Relaxed point defects in Cs2SmYS4 (Pmma)

Each is one defect in a periodic cell, named by the atoms that it adds and removes. Nearby atoms may have rearranged, and its site needn't be the most stable one. Unless it was free, the lattice is the bulk crystal's, which may come from another functional.

Y in place of one S atom (Cs16S31Sm8Y9, charge -3), relaxed in r2SCAN:
64
Lattice="0 8.2587 -7.1529 0 -8.2587 -7.1529 -16.1216 0 0" pbc="T T T"
Sm -8.096 0.005 -14.286
S -6.578 0.012 -11.884
S -1.558 -0.045 -11.847
Cs -12.019 -0.328 -11.708
Y -8.026 -2.066 -10.718
Y -0.033 -2.073 -10.711
Y -8.077 2.061 -10.727
Y -0.113 2.063 -10.705
S -14.644 -4.124 -9.661
S -9.501 -4.116 -9.592
S -14.667 -0.016 -9.55
S -14.667 4.142 -9.55
Cs -3.969 -4.119 -9.52
S -9.493 -0.015 -9.527
Cs -3.987 -0.014 -9.517
S -9.49 4.14 -9.53
Cs -3.986 4.14 -9.516
Cs -12.074 -6.196 -8.703
S -6.591 -6.195 -8.355
S -1.556 -6.196 -8.415
S -6.563 -2.08 -8.361
S -1.517 -2.1 -8.352
Cs -12.174 2.063 -8.437
S -6.555 2.063 -8.369
S -6.564 6.206 -8.361
S -1.518 6.227 -8.352
Cs -12.202 -2.18 -8.272
S -1.579 2.063 -8.317
Cs -12.203 6.306 -8.272
Sm -0.019 -0.046 -7.158
Sm -0.019 4.172 -7.158
Sm -16.044 -8.155 -7.108
Sm -16.044 -4.236 -7.108
Sm -8.096 -4.137 -7.133
Sm -8.033 -0.003 -7.139
Sm -8.033 4.128 -7.139
Cs -3.941 -6.196 -5.959
Cs -3.962 -2.08 -5.96
S -14.664 2.063 -5.957
Cs -3.963 6.208 -5.959
Y -13.961 -6.196 -5.929
S -9.605 -6.195 -5.91
S -14.65 -2.025 -5.884
S -9.517 -2.037 -5.918
S -9.532 2.063 -5.93
Cs -3.993 2.063 -5.912
S -14.65 6.151 -5.885
S -9.515 6.163 -5.918
Cs -12.152 0.034 -4.833
Cs -12.151 4.093 -4.834
S -6.58 -4.145 -4.728
S -1.558 -4.087 -4.694
S -6.548 0.002 -4.719
S -1.52 0.007 -4.743
S -6.55 4.125 -4.717
S -1.521 4.119 -4.742
Cs -12.02 -3.804 -4.555
Y -8.027 -2.063 -3.566
Y -0.033 -2.06 -3.558
Y -8.04 2.061 -3.577
Y -0.014 2.063 -3.54
S -14.644 -0.009 -2.508
S -9.504 -0.017 -2.437
Cs -3.969 -0.013 -2.368

Y in place of one S atom (Cs16S31Sm8Y9, charge +2, atomic moments summing to 0.8 μB), relaxed in r2SCAN:
64
Lattice="0 8.2587 -7.1529 0 -8.2587 -7.1529 -16.1216 0 0" pbc="T T T"
Y -14.55 0.591 -12.232
S -1.212 0.171 -11.966
S -6.554 0.011 -11.904
Cs -11.526 -0.16 -11.836
Y -7.984 -2.08 -10.726
Y -0.072 -2.132 -10.663
Y -8.011 2.085 -10.735
Y -0.385 2.377 -10.444
S -14.648 -4.094 -9.584
S -9.529 -4.093 -9.589
Cs -4.053 -0.006 -9.575
S -14.668 0.135 -9.633
S -9.517 4.124 -9.575
Cs -4.166 4.112 -9.577
S -14.709 4.173 -9.559
Cs -4.096 -4.09 -9.55
S -9.444 0.005 -9.54
S -1.545 -6.084 -8.471
S -1.621 6.026 -8.517
Cs -12.022 -6.171 -8.411
S -6.572 -6.174 -8.399
S -6.552 -2.056 -8.371
S -1.471 -2.045 -8.369
S -6.54 2.045 -8.379
Cs -12.031 2.105 -8.365
Cs -12.047 6.226 -8.381
S -6.561 6.194 -8.398
Cs -12.04 -2.035 -8.345
S -1.617 2.087 -8.155
Sm -8.062 -4.114 -7.167
Sm -0.014 -4.089 -7.19
Sm -8.027 4.104 -7.177
Sm -8.038 0.005 -7.127
Sm -0.002 0.03 -7.098
Sm -0.019 4.175 -7.116
Cs -4.09 -6.163 -5.995
S -14.632 -2.072 -5.964
Cs -4.092 -2.007 -5.966
S -14.634 2.114 -5.961
S -9.459 6.161 -5.96
Cs -4.085 6.21 -5.971
S -14.663 6.358 -5.974
S -9.519 -6.196 -5.935
S -9.55 -2.058 -5.939
S -9.546 2.074 -5.939
Cs -4.111 2.077 -5.88
Cs -12.031 -4.101 -4.755
S -6.591 -4.111 -4.762
S -1.535 -4.037 -4.818
Cs -12.052 0.017 -4.774
S -1.465 0.04 -4.752
Cs -12.041 4.146 -4.795
S -6.609 0.007 -4.721
S -6.572 4.127 -4.743
S -1.482 4.198 -4.739
Y -0.006 -2.037 -3.662
Y -8.073 -2.061 -3.583
Y -16.116 2.107 -3.631
Y -8.075 2.079 -3.584
S -14.702 0.027 -2.458
Cs -4.126 0.009 -2.453
S -9.531 0.006 -2.418
Sm -0.392 -0.077 -0.411
Sm -8.012 0.009 -0.035

Y in place of one S atom (Cs16S31Sm8Y9, charge +4, atomic moments summing to 0.7 μB), relaxed in r2SCAN:
64
Lattice="0 8.2587 -7.1529 0 -8.2587 -7.1529 -16.1216 0 0" pbc="T T T"
Cs -12.074 -0.001 -11.962
S -6.617 -0.001 -11.952
Y -8.091 -2.071 -10.808
Y -8.092 2.069 -10.808
Y -16.02 -2.392 -10.639
Y -16.019 2.391 -10.641
S -9.529 -4.192 -9.677
S -9.529 4.19 -9.677
S -14.643 -4.288 -9.558
Cs -4.181 -4.201 -9.627
S -14.877 -0.001 -9.645
S -9.594 -0.001 -9.646
Cs -4.266 -0.003 -9.623
Cs -4.18 4.203 -9.627
S -14.643 4.286 -9.557
Cs -11.782 -2.333 -8.581
S -1.629 -2.195 -8.554
S -1.624 2.194 -8.553
Cs -11.783 2.33 -8.58
S -6.628 -2.073 -8.459
S -6.63 2.07 -8.457
S -1.515 -6.275 -8.402
S -6.62 -6.203 -8.428
S -6.619 6.202 -8.431
S -1.519 6.272 -8.405
Cs -12.007 -6.245 -8.35
Cs -12.006 6.244 -8.35
Y -13.749 -0.001 -7.297
Sm -0.693 -0.002 -7.261
Sm -0.115 -4.232 -7.182
Sm -8.087 -4.144 -7.222
Sm -8.104 -0.003 -7.236
Sm -8.086 4.146 -7.221
Sm -0.114 4.234 -7.181
S -14.766 -2.009 -6.058
S -14.77 2.006 -6.061
S -9.594 -6.191 -5.979
Cs -4.206 -6.181 -6.024
S -9.596 -2.065 -6.01
Cs -4.223 -2.101 -6.027
S -9.594 2.063 -6.011
Cs -4.223 2.099 -6.025
S -9.596 6.19 -5.977
Cs -4.206 6.18 -6.024
S -14.815 -6.264 -5.886
S -14.813 6.262 -5.882
Cs -12.065 -4.089 -4.882
Cs -12.064 4.089 -4.881
S -6.633 -4.141 -4.817
S -1.493 -4.114 -4.76
S -6.619 -0.001 -4.831
S -6.632 4.139 -4.816
S -1.493 4.111 -4.759
S -1.646 -0.001 -4.722
Cs -11.811 -0.001 -4.588
Y -8.056 -2.049 -3.658
Y -8.055 2.047 -3.658
Y -0.118 -2.009 -3.632
Y -0.117 2.006 -3.633
S -14.639 -0.001 -2.59
S -9.509 0 -2.453
Cs -4.182 -0.001 -2.428
Sm -15.973 -0.004 -0.307
Sm -8.096 -0.002 -0.039

Y in place of one Cs atom (Cs15S32Sm8Y9, charge +2), loosely relaxed in r2SCAN:
64
Lattice="0 8.2587 -7.1529 0 -8.2587 -7.1529 -16.1216 0 0" pbc="T T T"
Sm -16.038 0.001 -14.301
Y -11.282 -0.002 -11.898
S -6.697 0 -11.861
S -1.393 0.005 -11.89
Y -8.076 -2.11 -10.717
Y -16.03 -2.047 -10.749
Y -16.03 2.054 -10.745
Y -8.077 2.108 -10.715
S -9.817 -0.002 -9.751
S -14.453 0.002 -9.653
S -14.663 -4.151 -9.58
S -9.567 -4.131 -9.566
S -9.567 4.132 -9.566
S -14.662 4.157 -9.581
Cs -3.954 -4.126 -9.549
Cs -3.945 0.005 -9.54
Cs -3.957 4.126 -9.549
Cs -12.194 6.212 -8.45
Cs -12.194 -6.211 -8.449
S -1.455 -6.207 -8.358
S -1.417 -2.057 -8.406
S -6.672 -2.024 -8.384
S -6.67 2.021 -8.385
S -1.419 2.067 -8.404
S -1.456 6.209 -8.356
S -6.638 -6.179 -8.332
Cs -12.202 -2.15 -8.29
Cs -12.201 2.155 -8.289
S -6.644 6.177 -8.331
Sm -16.087 -4.142 -7.159
Sm -8.101 -4.059 -7.195
Sm -16.084 0.006 -7.177
Sm -16.082 4.147 -7.159
Sm -8.101 4.056 -7.196
Sm -8.096 0 -7.028
Cs -3.951 -2.082 -5.979
Cs -3.949 2.083 -5.982
S -14.467 -6.244 -5.912
Cs -3.947 -6.212 -5.948
S -14.656 -2.059 -5.927
S -9.585 -2.067 -5.924
S -14.652 2.065 -5.928
S -9.585 2.067 -5.923
Cs -3.939 6.216 -5.949
S -14.457 6.252 -5.909
S -9.84 -6.374 -5.826
S -9.839 6.37 -5.827
S -6.667 -4.176 -4.769
S -1.43 -4.163 -4.753
Cs -12.173 0.005 -4.773
S -1.479 0.003 -4.78
S -6.67 4.172 -4.769
S -1.428 4.167 -4.755
Cs -12.195 -4.049 -4.722
S -6.608 -0.001 -4.742
Cs -12.196 4.043 -4.726
Y -8.095 -2.075 -3.569
Y -0.022 -2.056 -3.587
Y -8.096 2.072 -3.566
Y -0.02 2.062 -3.59
S -14.676 0.003 -2.455
S -9.541 -0.002 -2.42
Cs -3.966 0.003 -2.405
Sm -8.053 0.001 -0.055

Y in place of one Cs atom (Cs15S32Sm8Y9, charge +1, atomic moments summing to 0.5 μB), loosely relaxed in r2SCAN:
64
Lattice="0 8.2587 -7.1529 0 -8.2587 -7.1529 -16.1216 0 0" pbc="T T T"
Sm -16.072 0.006 -14.299
Y -11.174 -0.017 -11.89
S -6.643 -0.002 -11.863
S -1.434 0.001 -11.883
Y -16.06 -2.055 -10.74
Y -8.103 -2.084 -10.721
Y -16.062 2.059 -10.74
Y -8.069 2.098 -10.709
S -9.709 0.016 -9.664
S -14.655 -4.151 -9.574
S -9.553 -4.135 -9.568
Cs -4.018 -4.118 -9.554
S -14.502 0.001 -9.638
S -9.546 4.135 -9.577
Cs -4.013 4.122 -9.551
S -14.655 4.156 -9.575
Cs -4.009 -0.001 -9.542
Cs -12.147 -6.211 -8.406
S -6.621 -6.183 -8.355
S -1.488 -6.2 -8.366
S -6.625 -2.062 -8.379
S -1.452 -2.056 -8.394
S -6.63 2.059 -8.369
S -1.454 2.061 -8.396
Cs -12.14 6.21 -8.412
S -6.611 6.181 -8.358
S -1.482 6.203 -8.361
Cs -12.149 -2.125 -8.304
Cs -12.145 2.13 -8.307
Sm -16.105 -4.145 -7.155
Sm -8.088 -4.08 -7.182
Sm -16.09 0.005 -7.176
Sm -16.1 4.143 -7.154
Sm -8.098 4.101 -7.167
Sm -8.112 -0.004 -7.124
Cs -4.02 -2.076 -5.971
Cs -4.021 2.079 -5.97
S -9.752 -6.355 -5.855
S -14.526 -6.23 -5.913
Cs -4.01 -6.204 -5.947
S -14.648 -2.066 -5.928
S -9.587 -2.077 -5.934
S -14.643 2.069 -5.924
S -9.582 2.075 -5.932
S -14.52 6.239 -5.914
Cs -4.013 6.205 -5.942
S -9.744 6.334 -5.887
S -6.648 -4.152 -4.755
Cs -12.129 0 -4.767
S -6.624 0 -4.769
S -1.489 0.002 -4.773
S -1.462 -4.152 -4.748
Cs -12.153 -4.088 -4.738
Cs -12.149 4.082 -4.737
S -6.644 4.154 -4.749
S -1.459 4.157 -4.749
Y -8.093 -2.061 -3.588
Y -0.025 -2.058 -3.587
Y -8.089 2.068 -3.591
Y -0.025 2.062 -3.586
S -14.668 0.002 -2.444
S -9.528 0.004 -2.419
Cs -4.015 0.002 -2.41
Sm -8.016 -0.005 -0.049

One Cs vacancy (Cs31S64Sm16Y16, charge -1), relaxed in r2SCAN:
127
Lattice="0 -16.5174 0 0 -8.2587 -14.3059 16.1216 -8.2587 0" pbc="T T T"
Sm 8.058 -24.776 -14.299
Sm 0.003 -20.647 -14.299
Sm 8.058 -20.646 -14.299
Sm 0.003 -8.259 -14.299
S 6.569 -26.836 -13.074
Cs 12.091 -26.841 -13.111
S 1.48 -22.711 -13.078
S 6.581 -22.711 -13.079
Cs 12.097 -22.711 -13.11
S 1.492 -18.587 -13.074
S 6.569 -18.587 -13.074
Cs 12.091 -18.582 -13.111
S 1.502 -14.453 -13.078
S 6.559 -14.452 -13.079
Cs 12.085 -14.452 -13.11
S 1.492 -10.318 -13.074
S 14.627 -28.903 -11.904
S 9.556 -24.778 -11.904
S 14.651 -24.769 -11.894
S 14.651 -20.654 -11.894
S 9.555 -20.644 -11.904
Cs 4.03 -16.535 -11.904
S 9.532 -16.509 -11.894
S 14.627 -16.519 -11.903
Cs 4.03 -12.37 -11.904
S 9.532 -12.395 -11.894
Cs 4.03 -24.706 -11.78
Cs 4.03 -20.717 -11.78
Y 16.109 -26.851 -10.723
Y 8.073 -26.83 -10.723
Y 8.067 -22.711 -10.717
Y 8.073 -18.592 -10.723
Y 16.109 -18.572 -10.723
Y 0.007 -14.452 -10.728
Y 8.054 -14.453 -10.728
Y 16.116 -14.452 -10.717
S 6.652 -24.783 -9.576
S 1.409 -20.64 -9.576
S 6.652 -20.64 -9.577
Cs 12.096 -20.649 -9.55
S 1.475 -16.525 -9.568
S 6.586 -16.525 -9.568
Cs 12.087 -16.515 -9.55
S 1.475 -12.381 -9.568
S 6.586 -12.38 -9.568
S 1.409 -8.266 -9.576
Cs 12.096 -24.774 -9.55
Cs 12.087 -12.39 -9.55
S 14.614 -26.83 -8.372
S 9.58 -22.711 -8.377
S 14.637 -22.711 -8.38
Cs 4.03 -18.739 -8.357
S 9.568 -18.571 -8.372
S 14.614 -18.592 -8.372
S 9.546 -14.452 -8.381
S 14.602 -14.453 -8.377
S 9.568 -10.333 -8.372
Cs 4.03 -10.166 -8.357
Cs 4.03 -14.453 -8.349
Sm 8.061 -24.762 -7.161
Sm 8.061 -20.66 -7.161
Sm 0.001 -16.523 -7.156
Sm 8.06 -16.523 -7.156
Sm 0.001 -12.382 -7.156
Sm 8.06 -12.382 -7.156
Sm 0 -8.245 -7.161
Sm 0 -4.143 -7.161
Cs 12.096 -22.711 -5.954
Cs 12.091 -18.582 -5.953
Cs 12.086 -14.452 -5.954
Cs 12.091 -10.323 -5.953
S 6.635 -22.711 -5.914
S 1.48 -18.584 -5.927
S 6.581 -18.584 -5.928
S 1.488 -14.453 -5.927
S 6.573 -14.453 -5.927
S 1.48 -10.321 -5.927
S 6.581 -10.321 -5.928
S 1.425 -6.194 -5.914
Cs 4.03 -20.727 -4.88
Cs 4.03 -8.178 -4.88
Cs 4.03 -16.532 -4.77
Cs 4.03 -12.373 -4.77
S 14.649 -24.774 -4.733
S 9.554 -20.636 -4.728
S 14.649 -20.649 -4.733
S 9.533 -16.515 -4.733
S 14.628 -16.527 -4.727
S 9.533 -12.39 -4.733
S 14.629 -12.378 -4.727
S 9.554 -8.268 -4.728
Y 8.075 -22.711 -3.586
Y 8.06 -18.588 -3.579
Y 0.003 -14.453 -3.576
Y 8.058 -14.452 -3.576
Y 16.108 -14.453 -3.586
Y 0.001 -10.317 -3.579
Y 8.06 -10.316 -3.579
Y 0.001 -2.071 -3.579
S 6.584 -20.649 -2.423
Cs 12.094 -20.647 -2.38
S 1.473 -16.518 -2.417
S 6.588 -16.517 -2.417
Cs 12.089 -16.517 -2.38
S 1.473 -12.388 -2.417
S 6.588 -12.388 -2.417
Cs 12.089 -12.388 -2.38
S 1.477 -8.257 -2.423
S 6.584 -8.256 -2.423
Cs 12.094 -8.259 -2.38
S 1.477 -4.132 -2.423
S 14.635 -22.711 -1.226
Cs 4.03 -18.581 -1.198
S 9.545 -18.585 -1.222
S 14.638 -18.579 -1.222
Cs 4.03 -14.453 -1.18
S 9.547 -14.452 -1.226
S 14.634 -14.453 -1.214
Cs 4.03 -10.324 -1.198
S 9.545 -10.32 -1.222
S 14.638 -10.327 -1.222
Cs 4.03 -6.194 -1.216
S 9.548 -6.194 -1.214
Sm 0.009 -8.259 0.001
Sm 8.052 -8.258 0.001
Sm 0.009 -4.13 0.001
Sm 8.052 -4.129 0.001
